Relaxed crystal structures

Sr2MgZnSi2 (Pmc21), relaxed in r2SCAN:
{"group": "Pmc2_1", "cell": {"a": 4.394, "b": 8.841, "c": 7.705}, "sites": [["Sr", "2a", 0, 0.9594, 0.0092], ["Mg", "2a", 0, 0.3279, 0.1604], ["Si", "2a", 0, 0.6503, 0.2965], ["Sr", "2b", 0.5, 0.5864, 1.014], ["Zn", "2b", 0.5, 0.2436, 0.91], ["Si", "2b", 0.5, 0.8365, 0.7226]]}

Sr2CaMgSi2 (Pccm), relaxed in r2SCAN:
{"group": "Pccm", "cell": {"a": 6.752, "b": 7.601, "c": 6.68}, "sites": [["Mg", "2e", 0, 0, 0.25], ["Ca", "2f", 0.5, 0, 0.25], ["Si", "4q", 0.235, 0.2228, 0], ["Sr", "4q", 0.2351, 0.6478, 0]]}

SrMgSi (P-62m), relaxed in LAK:
{"group": "P-62m", "cell": {"a": 7.517, "c": 4.684}, "sites": [["Sr", "3g", 0.5756, 0, 0.5], ["Mg", "3f", 0.2515, 0, 0], ["Si", "2c", "1/3", "2/3", 0], ["Si", "1b", 0, 0, 0.5]]}

Sr2CaMgSi2 (P21/m), relaxed in r2SCAN:
{"group": "P2_1/m", "cell": {"a": 7.989, "b": 4.725, "c": 8.858, "beta": 88.12}, "sites": [["Sr", "2e", 0.0056, 0.25, 0.1962], ["Mg", "2e", 0.138, 0.25, 0.5621], ["Si", "2e", 0.2704, 0.25, 0.8769], ["Sr", "2e", 0.5286, 0.25, 0.3298], ["Ca", "2e", 0.6543, 0.25, 0.9258], ["Si", "2e", 0.7848, 0.25, 0.5957]]}

Sr2CaMgSi2 (P4/nmm), relaxed in LAK:
{"group": "P4/nmm", "origin": 2, "cell": {"a": 4.715, "c": 15.296}, "sites": [["Sr", "2c", 0.25, 0.25, 0.1884], ["Sr", "2c", 0.25, 0.25, 0.6614], ["Ca", "2a", 0.75, 0.25, 0], ["Mg", "2b", 0.75, 0.25, 0.5], ["Si", "2c", 0.25, 0.25, 0.3998], ["Si", "2c", 0.25, 0.25, 0.8758]]}

LiSr2ScSi2 (Pmc21), relaxed in r2SCAN:
{"group": "Pmc2_1", "cell": {"a": 4.638, "b": 8.532, "c": 7.797}, "sites": [["Sr", "2a", 0, 0.9305, 0.014], ["Li", "2a", 0, 0.2979, 0.1428], ["Si", "2a", 0, 0.6647, 0.2967], ["Sr", "2b", 0.5, 0.558, 0.9938], ["Sc", "2b", 0.5, 0.1718, 0.8684], ["Si", "2b", 0.5, 0.8636, 0.7195]]}
